Relaxed structures from a DFT study of N on Si's site in Si3N4 (P63/m)

They can include metastable forms and reference structures, such as a clean host or a free molecule. Learned potentials proposed many of the starting structures, and made any amorphous part.

A periodic cell (N97Si71, charge +1), relaxed in HSE06:
168
Lattice="0 -13.173 0 11.4082 -6.5865 0 -3.8027 6.5865 11.6245" pbc="T T T"
Si 11.156 -17.066 0.724
N 8.603 -15.311 0.728
Si 5.33 -14.635 0.726
Si 10.021 -14.303 0.732
N 5.211 -12.934 0.726
N 1.331 -11.206 0.724
N 8.979 -11.184 0.732
Si 7.39 -10.482 0.729
N -0.014 -8.771 0.727
N 4.817 -8.786 0.722
N 7.606 -8.765 0.722
Si 1.583 -8.105 0.724
Si 9.198 -8.083 0.724
Si 6.209 -7.735 0.717
N 1.403 -6.376 0.724
N 8.981 -6.364 0.724
N 5.118 -4.515 0.718
Si 3.497 -3.859 0.721
N 1.198 -2.1 0.724
N 3.617 -2.062 0.724
N 2.401 -1.182 0.725
N 2.37 -13.508 1.978
Si 2.195 -11.697 2.113
N 0.011 -4.346 2.148
N 10.357 -17.572 2.172
Si 7.786 -15.823 2.17
N 6.177 -15.137 2.158
N 10.016 -13.356 2.192
Si 5.189 -12.006 2.185
Si 9.82 -11.627 2.185
N 3.777 -11.006 2.17
N 6.584 -10.985 2.185
Si 4 -9.276 2.177
N 2.419 -8.562 2.175
N 10.075 -8.516 2.16
N 6.159 -6.77 2.16
Si 1.366 -5.429 2.177
Si 8.951 -5.415 2.175
Si 5.977 -5.037 2.166
N 2.757 -4.393 2.184
N 7.572 -4.367 2.168
Si 0.253 -2.635 2.187
N 8.602 -15.323 3.622
Si 5.391 -14.689 3.635
Si 10.029 -14.327 3.641
N 5.197 -12.966 3.629
N 1.36 -11.296 3.579
N 8.986 -11.19 3.643
Si -0.215 -10.52 3.614
Si 7.397 -10.485 3.638
N 0 -8.799 3.633
N 4.82 -8.772 3.624
N 7.609 -8.767 3.61
Si 1.585 -8.107 3.629
Si 9.204 -8.092 3.62
Si 6.216 -7.731 3.617
N 1.396 -6.378 3.628
N 8.998 -6.37 3.623
N 5.166 -4.621 3.636
Si 3.587 -3.928 3.637
N 1.025 -2.175 3.639
N 3.811 -2.216 3.607
Si 2.436 -1.207 3.572
N 2.415 -0.226 5.017
Si 5.182 -12.014 5.086
Si 2.216 -11.675 5.051
N 3.798 -10.978 5.071
N 6.59 -10.998 5.088
Si 4.011 -9.261 5.083
N 2.423 -8.56 5.081
N -1.402 -6.798 5.108
N 6.192 -6.794 5.079
Si 1.374 -5.433 5.088
Si 8.979 -5.429 5.08
Si -1.594 -5.072 5.101
Si 6.013 -5.068 5.085
N -0.004 -4.39 5.082
N 2.778 -4.414 5.088
N 7.603 -4.383 5.084
Si 0.203 -2.676 5.09
Si 7.814 -2.666 5.082
N -1.375 -1.961 5.076
N 6.227 -1.964 5.085
N -1.019 2.17 5.073
N 8.623 -15.342 6.541
N 5.204 -12.964 6.538
N 1.375 -11.224 6.506
Si -0.208 -10.509 6.524
Si 7.397 -10.505 6.547
N 0.003 -8.792 6.55
N 4.817 -8.762 6.539
N 7.605 -8.788 6.533
Si 1.59 -8.108 6.538
Si 9.192 -8.106 6.533
Si 6.224 -7.744 6.535
N 1.404 -6.382 6.541
N 9.006 -6.381 6.533
N 5.177 -4.62 6.54
Si 3.593 -3.916 6.54
N 1.016 -2.171 6.532
N 3.804 -2.2 6.528
Si 5.392 -1.515 6.54
Si 2.426 -1.159 6.508
N 8.98 -11.223 6.565
Si -1.373 -7.747 6.569
Si 5.177 -12.014 7.992
N 3.798 -10.972 7.989
N 6.587 -11.003 7.999
Si 4.01 -9.256 7.995
N 2.423 -8.556 7.994
N 6.198 -6.796 7.993
Si 1.379 -5.429 7.992
Si -1.587 -5.088 8.02
Si 6.011 -5.07 7.995
N -0.005 -4.39 7.998
N 2.784 -4.409 7.996
N 7.602 -4.389 7.999
Si 0.208 -2.672 7.989
Si 7.809 -2.675 7.982
N -1.381 -1.972 7.99
N 6.232 -1.958 7.997
N 2.392 -0.21 7.967
Si -2.429 1.153 7.985
Si 2.211 1.515 7.97
N -1.022 2.17 7.978
N -1.385 -6.811 8.057
N 7.604 -8.799 9.447
Si 1.588 -8.104 9.443
N 1.395 -6.38 9.449
N 5.183 -4.599 9.449
Si 3.594 -3.897 9.445
N 1.017 -2.182 9.445
Si -2.218 -1.52 9.443
Si 2.414 -1.143 9.439
N -2.407 0.208 9.445
N 5.194 0.217 9.449
N 1.364 1.962 9.422
Si -0.215 2.657 9.429
N -2.777 4.412 9.434
Si 7.39 -10.52 9.459
N 0.009 -8.803 9.467
N 4.798 -8.74 9.458
Si -1.366 -7.794 9.503
Si 6.224 -7.742 9.451
N -2.442 -4.709 9.493
N 3.807 -2.179 9.457
Si 5.402 -1.504 9.452
Si 5.148 -12.002 10.898
N 3.769 -10.954 10.905
N 6.555 -10.986 10.901
Si 3.983 -9.237 10.909
N 2.374 -8.551 10.92
N 6.212 -6.769 10.898
Si 1.386 -5.42 10.893
Si 6.017 -5.04 10.905
N -0.026 -4.419 10.901
N 2.781 -4.397 10.897
N 7.617 -4.345 10.932
Si 0.198 -2.688 10.893
N -1.384 -1.976 10.896
N 6.272 -1.929 10.912
N 2.357 -0.183 10.898
Si -2.437 1.157 10.895
Si 2.174 1.549 10.895
N -1.045 2.193 10.883
Si -3.549 3.952 10.886
Si -1.607 -5.11 10.959
N -1.432 -6.921 11.096

A periodic cell (N97Si71, charge +1), relaxed in HSE06:
168
Lattice="0 -13.173 0 11.4082 -6.5865 0 -3.8027 6.5865 11.6245" pbc="T T T"
N 8.653 -15.36 0.71
Si 5.401 -14.663 0.733
Si 2.429 -14.289 0.737
Si 10.052 -14.326 0.718
N 5.19 -12.926 0.745
N 1.378 -11.179 0.719
N 8.99 -11.202 0.718
Si -0.216 -10.492 0.725
Si 7.408 -10.505 0.718
N 7.568 -8.782 0.733
Si 1.647 -8.131 0.716
Si 9.178 -8.11 0.726
N 1.465 -6.405 0.742
N 9.005 -6.384 0.727
N 5.172 -4.591 0.731
Si 3.589 -3.881 0.728
N 3.807 -2.163 0.734
N 1.019 -2.14 0.743
N 0.045 -8.777 0.755
Si 6.179 -7.758 0.789
N 4.698 -8.815 0.925
N 10.391 -17.584 2.179
Si 7.835 -15.838 2.171
N 6.253 -15.114 2.175
N 10.015 -13.376 2.17
N 2.452 -13.285 2.184
Si 5.201 -11.941 2.176
Si 2.21 -11.553 2.182
Si 9.829 -11.649 2.174
N 6.616 -10.988 2.176
N 3.826 -10.758 2.178
N 3.979 -9.264 2.178
N 2.583 -8.681 2.178
N 10.01 -8.574 2.181
N 6.172 -6.764 2.179
Si 1.402 -5.428 2.179
Si 8.983 -5.432 2.179
Si 6.01 -5.03 2.178
N 0.016 -4.391 2.181
N 2.782 -4.381 2.179
N 7.608 -4.381 2.175
Si 0.209 -2.666 2.185
N 4.698 -8.815 3.431
N 8.652 -15.359 3.629
Si 5.4 -14.663 3.618
Si 10.052 -14.326 3.622
N 5.19 -12.926 3.607
N 1.377 -11.18 3.644
N 8.991 -11.201 3.63
Si -0.216 -10.492 3.632
Si 7.408 -10.505 3.634
N 0.045 -8.777 3.595
N 7.568 -8.782 3.626
Si 1.648 -8.131 3.641
Si 9.179 -8.11 3.634
Si 6.18 -7.758 3.569
N 1.465 -6.405 3.615
N 9.005 -6.384 3.631
N 5.172 -4.591 3.626
Si 3.589 -3.881 3.63
N 3.806 -2.163 3.623
N 1.019 -2.141 3.63
Si 2.429 -1.117 3.632
Si 3.976 -9.309 5.024
N 6.109 -6.834 5.034
Si 5.184 -12.022 5.085
Si 2.194 -11.666 5.098
N 3.789 -11.004 5.06
N 6.581 -10.993 5.078
N 2.433 -8.57 5.093
N -1.391 -6.797 5.078
Si 1.398 -5.438 5.075
Si 8.983 -5.434 5.084
Si -1.578 -5.069 5.082
Si 5.993 -5.081 5.068
N 0.016 -4.395 5.071
N 2.785 -4.398 5.078
N 7.59 -4.407 5.08
Si 0.217 -2.67 5.089
Si 7.816 -2.682 5.076
N -1.381 -1.98 5.082
N 6.239 -1.947 5.069
N 2.381 -0.208 5.106
N -1.023 2.18 5.082
N 8.622 -15.36 6.534
N 5.21 -12.97 6.533
N 1.368 -11.211 6.549
N 8.982 -11.21 6.531
Si -0.216 -10.502 6.542
Si 7.396 -10.503 6.535
N 0 -8.786 6.528
N 4.817 -8.801 6.47
N 7.604 -8.786 6.529
Si 1.588 -8.109 6.545
Si 9.199 -8.111 6.538
Si 6.209 -7.764 6.507
Si -1.385 -7.748 6.533
N 1.421 -6.385 6.53
N 9.01 -6.385 6.537
N 5.173 -4.628 6.528
Si 3.592 -3.912 6.535
N 3.806 -2.197 6.538
Si 5.398 -1.522 6.532
N 1.014 -2.184 6.56
Si 2.418 -1.165 6.557
Si 5.182 -12.026 7.99
N 3.796 -10.993 7.978
N 6.584 -11.002 7.986
Si 4.012 -9.279 7.959
N 2.433 -8.56 7.986
N -1.412 -6.802 7.987
N 6.179 -6.81 7.962
Si 1.384 -5.436 7.987
Si -1.595 -5.078 7.988
Si 6.009 -5.08 7.98
N -0.003 -4.403 7.999
N 2.783 -4.411 7.989
N 7.6 -4.401 7.994
Si 0.209 -2.689 8.02
Si 7.814 -2.683 7.992
N -1.372 -1.974 7.996
N 6.229 -1.974 7.988
N 2.376 -0.224 8.021
Si -2.423 1.151 7.994
Si 2.204 1.504 8.003
N -1.023 2.175 7.994
Si 7.39 -10.502 9.44
N 0.006 -8.784 9.444
N 4.82 -8.779 9.42
N 7.604 -8.786 9.445
Si 1.598 -8.108 9.445
Si -1.383 -7.75 9.442
Si 6.219 -7.75 9.426
N 1.412 -6.383 9.442
N -2.433 -4.621 9.439
N 5.179 -4.628 9.439
Si 3.595 -3.917 9.441
Si -2.216 -1.522 9.437
Si 5.394 -1.526 9.444
N 5.207 0.201 9.447
Si -0.212 2.674 9.447
N -2.788 4.406 9.448
N 1.012 -2.212 9.51
N 3.8 -2.2 9.456
Si 2.406 -1.178 9.476
N -2.386 0.202 9.451
N 1.37 1.959 9.454
Si 5.18 -12.021 10.898
N 3.788 -10.994 10.894
N 6.583 -10.993 10.899
Si 4.015 -9.27 10.886
N 2.439 -8.533 10.905
N -1.419 -6.793 10.891
N 6.211 -6.799 10.884
Si 1.383 -5.435 10.892
Si -1.608 -5.079 10.89
Si 6.027 -5.07 10.89
N -0.013 -4.417 10.92
N 2.778 -4.406 10.898
N 7.62 -4.395 10.917
Si 7.821 -2.67 10.91
N -1.371 -1.983 10.888
N 6.222 -1.982 10.903
N 2.306 -0.247 10.948
Si -2.406 1.148 10.907
Si 2.19 1.505 10.913
N -1.018 2.187 10.904
Si 0.173 -2.721 10.955

A periodic cell (N97Si71, net moment 1 μB), relaxed in HSE06:
168
Lattice="0 -13.173 0 11.4082 -6.5865 0 -3.8027 6.5865 11.6245" pbc="T T T"
N 8.631 -15.347 0.721
Si 5.415 -14.672 0.712
Si 10.025 -14.314 0.717
N 5.248 -12.956 0.722
N 8.98 -11.189 0.735
N 1.376 -11.146 0.675
Si -0.217 -10.482 0.703
Si 7.383 -10.502 0.719
N -0.006 -8.766 0.721
N 4.821 -8.755 0.745
N 7.606 -8.787 0.733
Si 1.59 -8.104 0.723
Si 9.188 -8.104 0.745
Si 6.228 -7.745 0.732
N 1.403 -6.375 0.727
N 9.02 -6.381 0.733
N 5.185 -4.707 0.727
Si 3.626 -3.953 0.728
N 3.87 -2.254 0.788
N 0.982 -1.999 0.905
N 1.325 -0.714 1.055
N 1.973 -13.477 2.106
Si 2.145 -11.615 2.116
N 10.393 -17.585 2.166
Si 7.821 -15.851 2.174
N 6.244 -15.132 2.177
N 9.987 -13.384 2.179
Si 5.192 -12.029 2.165
Si 9.794 -11.669 2.183
N 3.771 -11.035 2.172
N 6.576 -10.991 2.183
Si 4.001 -9.292 2.177
N 2.422 -8.57 2.179
N 10.013 -8.57 2.214
N 6.214 -6.809 2.195
Si 1.386 -5.45 2.182
Si 8.99 -5.432 2.182
Si 6.028 -5.09 2.18
N -0.008 -4.416 2.184
N 2.785 -4.432 2.174
N 7.609 -4.394 2.18
Si 0.156 -2.731 2.29
N 3.792 -2.203 3.547
N 8.624 -15.362 3.632
Si 5.397 -14.693 3.618
Si 10.022 -14.338 3.627
N 5.183 -12.974 3.623
N 1.363 -11.214 3.609
N 8.972 -11.21 3.635
Si -0.224 -10.499 3.625
Si 7.387 -10.503 3.636
N -0.002 -8.787 3.627
N 4.813 -8.791 3.629
Si 1.59 -8.117 3.633
Si 6.211 -7.757 3.64
N 1.41 -6.39 3.635
N 9.017 -6.381 3.64
N 5.183 -4.621 3.628
Si 3.596 -3.938 3.617
Si 2.364 -1.249 3.623
N 7.595 -8.789 3.653
Si 9.177 -8.106 3.662
N 0.986 -2.246 3.701
N 2.38 -0.231 5.032
Si 5.177 -12.023 5.082
Si 2.204 -11.668 5.061
N 3.792 -10.99 5.079
N 6.58 -11.006 5.084
Si 4.007 -9.273 5.089
N 2.424 -8.566 5.084
N -1.416 -6.807 5.072
N 6.181 -6.798 5.086
Si 1.382 -5.439 5.088
Si 8.984 -5.43 5.093
Si -1.606 -5.088 5.091
Si 6.013 -5.071 5.087
N -0.013 -4.414 5.102
N 2.786 -4.409 5.077
N 7.601 -4.395 5.088
Si 7.813 -2.68 5.088
N -1.389 -1.972 5.112
N 6.223 -1.971 5.076
N -1.02 2.173 5.083
Si 0.177 -2.705 5.153
N 8.622 -15.356 6.538
N 5.208 -12.967 6.536
N 1.373 -11.226 6.521
N 8.975 -11.206 6.532
Si -0.206 -10.501 6.536
Si 7.394 -10.499 6.538
N 0.005 -8.788 6.534
N 4.819 -8.766 6.535
N 7.598 -8.779 6.548
Si 1.594 -8.108 6.541
Si -1.381 -7.747 6.533
Si 6.216 -7.739 6.544
N 1.427 -6.381 6.537
N 5.185 -4.605 6.538
Si 3.597 -3.91 6.534
N 3.806 -2.193 6.506
Si 5.4 -1.517 6.538
Si 2.422 -1.158 6.523
Si 9.186 -8.098 6.563
N 9.007 -6.371 6.551
N 1.017 -2.176 6.561
Si 5.185 -12.012 7.99
N 3.803 -10.974 7.989
N 6.578 -10.985 7.986
Si 4.017 -9.259 7.993
N 2.432 -8.562 7.987
N -1.4 -6.799 7.953
N 6.187 -6.774 7.988
Si 1.39 -5.425 7.99
Si -1.592 -5.079 7.993
Si 6.022 -5.047 7.996
N 0.004 -4.387 7.991
N 2.794 -4.399 7.986
N 7.613 -4.371 8.014
Si 0.207 -2.671 8.018
Si 7.835 -2.652 8.015
N 6.24 -1.958 7.995
N -1.371 -1.944 8.007
N 2.413 -0.206 7.973
Si -2.418 1.173 8.002
Si 2.215 1.518 7.982
N -1.009 2.184 7.995
Si 7.398 -10.472 9.431
N 4.827 -8.75 9.443
Si 1.607 -8.091 9.444
Si 6.221 -7.714 9.447
N 1.462 -6.369 9.429
N -2.425 -4.543 9.409
Si 3.596 -3.912 9.45
N 3.817 -2.195 9.437
N 1.026 -2.147 9.448
Si 5.401 -1.509 9.447
Si 2.439 -1.154 9.434
N 5.213 0.212 9.443
N 1.38 1.95 9.442
Si -0.193 2.688 9.447
N 0.028 -8.783 9.475
N 7.598 -8.751 9.45
Si -1.333 -7.677 9.483
N 5.2 -4.589 9.454
Si -2.216 -1.498 9.456
N -2.406 0.234 9.459
N -2.76 4.453 9.469
N -1.222 -6.672 10.758
Si -1.558 -5.071 10.841
Si 5.191 -12.014 10.897
N 3.807 -10.978 10.898
N 6.58 -10.981 10.882
Si 4.021 -9.262 10.893
N 2.449 -8.544 10.889
N 6.209 -6.753 10.9
Si 1.341 -5.428 10.887
Si 6.037 -5.021 10.912
N 2.779 -4.409 10.894
N 0.016 -4.329 10.9
Si 0.219 -2.64 10.903
N -1.365 -1.93 10.9
N 6.241 -1.933 10.916
N 2.42 -0.221 10.894
Si -2.415 1.185 10.91
Si 2.224 1.499 10.893
N -1.007 2.194 10.903
Si -3.569 4.007 10.917
N 7.639 -4.309 10.969

A periodic cell (N97Si71, charge -1), relaxed in HSE06:
168
Lattice="0 -13.173 0 11.4082 -6.5865 0 -3.8027 6.5865 11.6245" pbc="T T T"
Si 11.165 -17.08 0.707
N 8.617 -15.355 0.737
Si 5.392 -14.653 0.742
Si 10.017 -14.324 0.724
N 5.181 -12.928 0.737
N 1.326 -11.213 0.689
N 8.981 -11.193 0.725
Si 7.385 -10.504 0.73
N -0.017 -8.781 0.705
N 7.545 -8.785 0.74
Si 1.593 -8.152 0.673
Si 9.153 -8.114 0.731
N 1.44 -6.412 0.719
N 9.002 -6.383 0.73
Si 3.592 -3.897 0.735
N 1.029 -2.169 0.72
N 3.806 -2.178 0.737
Si 2.426 -1.136 0.728
N 4.622 -8.849 0.766
Si 6.091 -7.811 0.838
N 5.165 -4.62 0.753
N 3.822 -9.352 1.867
N 3.752 -10.823 2.008
N 2.515 -8.728 2.048
Si 2.196 -11.589 2.139
N 10.383 -17.57 2.174
Si 7.818 -15.842 2.195
N 6.243 -15.105 2.187
N 10.018 -13.372 2.172
N 2.416 -13.325 2.172
Si 5.143 -11.9 2.165
Si 9.816 -11.644 2.183
N 6.597 -10.988 2.178
N 10.054 -8.551 2.157
N 6.155 -6.806 2.236
Si 1.404 -5.451 2.17
Si 8.982 -5.424 2.18
Si 6.004 -5.085 2.206
N 0.017 -4.404 2.171
N 2.785 -4.395 2.184
N 7.596 -4.388 2.193
Si 0.225 -2.682 2.168
N 8.664 -15.335 3.629
Si 5.389 -14.637 3.621
Si 10.091 -14.328 3.618
N 5.152 -12.909 3.6
N 1.388 -11.198 3.626
N 8.977 -11.191 3.626
Si -0.193 -10.488 3.621
Si 7.369 -10.44 3.641
N 0.08 -8.778 3.582
N 7.691 -8.75 3.63
Si 1.733 -8.176 3.591
Si 9.249 -8.09 3.623
N 1.489 -6.428 3.6
N 9.05 -6.362 3.631
Si 3.602 -3.891 3.637
N 1.034 -2.166 3.615
N 3.807 -2.169 3.629
Si 2.427 -1.122 3.628
Si 6.259 -7.758 3.727
N 5.188 -4.589 3.655
N 5.102 -8.859 3.926
Si 5.186 -12 5.083
Si 2.227 -11.64 5.092
N 6.631 -11.055 5.095
N 3.806 -10.984 5.123
Si 4.102 -9.264 5.116
N 2.475 -8.585 5.091
N -1.372 -6.793 5.074
N 6.293 -6.725 5.148
Si 1.409 -5.461 5.059
Si 8.991 -5.411 5.08
Si -1.584 -5.064 5.065
Si 6.04 -5.035 5.107
N 0.025 -4.409 5.054
N 2.79 -4.405 5.083
N 7.626 -4.344 5.086
Si 0.239 -2.687 5.073
Si 7.832 -2.634 5.078
N -1.332 -1.96 5.08
N 6.244 -1.917 5.07
N 2.378 -0.2 5.095
N -1.007 2.196 5.077
N 8.627 -15.323 6.541
N 5.197 -12.966 6.537
N 1.373 -11.212 6.55
N 8.997 -11.205 6.528
Si -0.203 -10.496 6.537
Si 7.402 -10.507 6.531
N 0.012 -8.783 6.527
N 7.609 -8.786 6.531
Si 1.616 -8.123 6.522
Si 9.198 -8.104 6.511
Si -1.362 -7.737 6.531
Si 6.212 -7.745 6.544
N 1.432 -6.394 6.525
N 9.036 -6.371 6.529
Si 3.594 -3.906 6.54
N 1.033 -2.191 6.536
N 3.805 -2.19 6.537
Si 5.394 -1.508 6.533
Si 2.422 -1.151 6.548
N 4.813 -8.754 6.639
N 5.185 -4.587 6.552
Si 5.17 -12.021 7.989
N 3.79 -10.985 8.025
N 6.582 -11.014 7.981
Si 3.998 -9.265 8.035
N 2.407 -8.574 8.007
N -1.398 -6.797 7.99
N 6.194 -6.788 8.011
Si 1.383 -5.442 7.977
Si -1.592 -5.073 7.979
Si 6.014 -5.067 7.998
N 0 -4.402 7.968
N 2.785 -4.417 7.99
N 7.606 -4.386 7.988
Si 0.205 -2.686 7.975
Si 7.811 -2.668 7.986
N -1.38 -1.975 7.966
N 6.224 -1.966 7.99
N 2.376 -0.219 8.019
Si -2.421 1.159 7.982
Si 2.203 1.51 8.009
N -1.021 2.185 7.991
Si 7.373 -10.503 9.43
N 7.577 -8.786 9.424
Si -1.389 -7.749 9.441
N 1.405 -6.386 9.436
N -2.453 -4.63 9.423
Si 3.584 -3.916 9.447
N 0.998 -2.204 9.44
Si -2.243 -1.523 9.4
Si 5.379 -1.527 9.444
N -2.394 0.206 9.433
N 5.191 0.198 9.446
N -2.799 4.416 9.444
N -0.01 -8.789 9.452
N 4.8 -8.77 9.489
Si 1.58 -8.11 9.451
Si 6.197 -7.743 9.45
N 5.176 -4.609 9.45
N 3.786 -2.2 9.452
Si 2.39 -1.175 9.479
N 1.36 1.945 9.466
Si -0.215 2.668 9.451
N -0.037 -4.421 10.841
N -1.425 -2.005 10.833
Si 5.159 -12.027 10.899
N 3.766 -11.003 10.917
N 6.554 -10.995 10.882
Si 3.987 -9.279 10.924
N 2.414 -8.542 10.915
N -1.426 -6.8 10.888
N 6.186 -6.788 10.901
Si 1.361 -5.432 10.887
Si -1.624 -5.082 10.875
Si 6.013 -5.062 10.9
N 2.771 -4.417 10.896
N 7.61 -4.394 10.903
Si 0.142 -2.714 10.863
Si 7.807 -2.671 10.901
N 6.208 -1.98 10.903
Si -2.417 1.144 10.897
Si 2.176 1.471 10.932
N -1.023 2.179 10.907
N 2.287 -0.271 10.966

A periodic cell (N97Si71, charge -1), relaxed in HSE06:
168
Lattice="0 -13.173 0 11.4082 -6.5865 0 -3.8027 6.5865 11.6245" pbc="T T T"
N 8.637 -15.355 0.72
Si 5.33 -14.718 0.721
Si 10.022 -14.319 0.715
N 5.249 -12.962 0.722
N 8.98 -11.19 0.733
N 1.378 -11.146 0.674
Si -0.216 -10.485 0.701
Si 7.381 -10.505 0.719
N -0.005 -8.768 0.718
N 4.822 -8.755 0.744
N 7.607 -8.788 0.734
Si 1.589 -8.101 0.723
Si 9.19 -8.105 0.744
Si 6.229 -7.741 0.732
N 1.397 -6.377 0.727
N 9.019 -6.381 0.731
N 5.172 -4.718 0.725
Si 3.63 -3.853 0.732
N 3.869 -2.252 0.78
N 0.982 -1.996 0.905
N 1.327 -0.714 1.058
N 1.981 -13.482 2.108
Si 2.149 -11.622 2.113
N 10.395 -17.591 2.164
Si 7.812 -15.841 2.175
N 6.263 -15.11 2.186
N 9.984 -13.387 2.177
Si 5.193 -12.044 2.156
Si 9.796 -11.67 2.181
N 3.773 -11.036 2.174
N 6.574 -10.991 2.183
Si 4.003 -9.296 2.176
N 2.425 -8.569 2.178
N 10.015 -8.572 2.213
N 6.219 -6.807 2.195
Si 1.397 -5.445 2.182
Si 8.983 -5.428 2.18
Si 6.016 -5.082 2.169
N -0.009 -4.418 2.185
N 2.779 -4.43 2.178
N 7.607 -4.391 2.181
Si 0.163 -2.733 2.289
N 8.636 -15.374 3.636
Si 5.396 -14.702 3.613
Si 10.023 -14.342 3.625
N 5.177 -12.976 3.624
N 1.365 -11.215 3.607
N 8.972 -11.21 3.633
Si -0.223 -10.502 3.622
Si 7.385 -10.504 3.633
N 0.001 -8.79 3.62
N 4.814 -8.791 3.628
Si 1.591 -8.116 3.632
Si 6.212 -7.755 3.637
N 1.403 -6.392 3.637
N 9.016 -6.383 3.638
N 5.18 -4.623 3.627
Si 3.591 -3.93 3.611
N 3.794 -2.205 3.641
Si 2.379 -1.255 3.628
N 7.595 -8.79 3.654
Si 9.178 -8.107 3.66
N 0.986 -2.241 3.701
N 2.373 -0.227 5.037
Si 5.173 -12.027 5.077
Si 2.202 -11.668 5.063
N 3.791 -10.989 5.08
N 6.578 -11.007 5.083
Si 4.007 -9.273 5.088
N 2.427 -8.564 5.083
N -1.418 -6.806 5.067
N 6.181 -6.798 5.085
Si 1.384 -5.441 5.089
Si 8.983 -5.431 5.091
Si -1.606 -5.088 5.088
Si 6.01 -5.069 5.081
N -0.013 -4.414 5.101
N 2.786 -4.417 5.081
N 7.601 -4.397 5.089
Si 7.815 -2.68 5.087
N -1.388 -1.972 5.111
N 6.23 -1.968 5.082
N -1.018 2.167 5.081
Si 0.181 -2.704 5.15
N 8.626 -15.361 6.538
N 5.207 -12.968 6.535
N 1.373 -11.222 6.522
N 8.974 -11.202 6.527
Si -0.209 -10.5 6.537
Si 7.392 -10.5 6.535
N 0.004 -8.788 6.51
N 4.821 -8.768 6.534
N 7.597 -8.779 6.548
Si 1.593 -8.11 6.542
Si -1.38 -7.747 6.528
Si 6.215 -7.739 6.542
N 1.421 -6.383 6.538
N 9.004 -6.373 6.548
N 5.184 -4.606 6.537
Si 3.594 -3.91 6.534
N 3.806 -2.193 6.532
Si 5.401 -1.52 6.538
Si 2.424 -1.156 6.526
Si 9.185 -8.098 6.562
N 1.017 -2.175 6.561
N -1.41 -6.795 7.942
Si 5.181 -12.013 7.988
N 3.802 -10.974 7.986
N 6.577 -10.987 7.983
Si 4.015 -9.257 7.994
N 2.436 -8.557 7.985
N 6.184 -6.775 7.987
Si 1.387 -5.429 7.994
Si -1.594 -5.078 7.99
Si 6.022 -5.047 7.994
N 0.003 -4.386 7.989
N 2.793 -4.402 7.988
N 7.612 -4.373 8.012
Si 0.207 -2.672 8.017
Si 7.838 -2.653 8.016
N 6.243 -1.957 7.996
N -1.371 -1.943 8.006
N 2.412 -0.204 7.975
Si -2.417 1.171 8.002
Si 2.211 1.522 7.988
N -1.01 2.177 7.992
Si 7.395 -10.47 9.429
N 0.024 -8.781 9.394
N 4.83 -8.755 9.442
N 7.595 -8.75 9.448
Si 6.217 -7.715 9.447
N 1.457 -6.371 9.43
N -2.425 -4.528 9.402
N 3.819 -2.196 9.442
N 1.027 -2.146 9.447
Si 5.403 -1.51 9.448
Si 2.441 -1.152 9.436
N 5.213 0.211 9.442
N 1.377 1.952 9.442
Si 1.601 -8.1 9.452
Si -1.324 -7.682 9.474
N 5.2 -4.589 9.453
Si 3.594 -3.914 9.451
Si -2.217 -1.498 9.456
N -2.414 0.231 9.457
Si -0.2 2.696 9.455
N -2.76 4.451 9.466
N -1.242 -6.663 10.736
Si -1.559 -5.068 10.834
Si 5.183 -12.011 10.896
N 3.803 -10.977 10.895
N 6.581 -10.986 10.88
Si 4.005 -9.253 10.895
N 2.45 -8.536 10.89
N 6.205 -6.754 10.899
Si 1.339 -5.441 10.896
Si 6.041 -5.021 10.912
N 2.777 -4.409 10.893
N 0.018 -4.329 10.897
Si 0.22 -2.643 10.902
N -1.364 -1.929 10.899
N 6.244 -1.934 10.916
N 2.424 -0.22 10.892
Si -2.4 1.189 10.911
Si 2.211 1.505 10.901
N -1.006 2.186 10.901
Si -3.56 4.005 10.917
N 7.641 -4.311 10.968
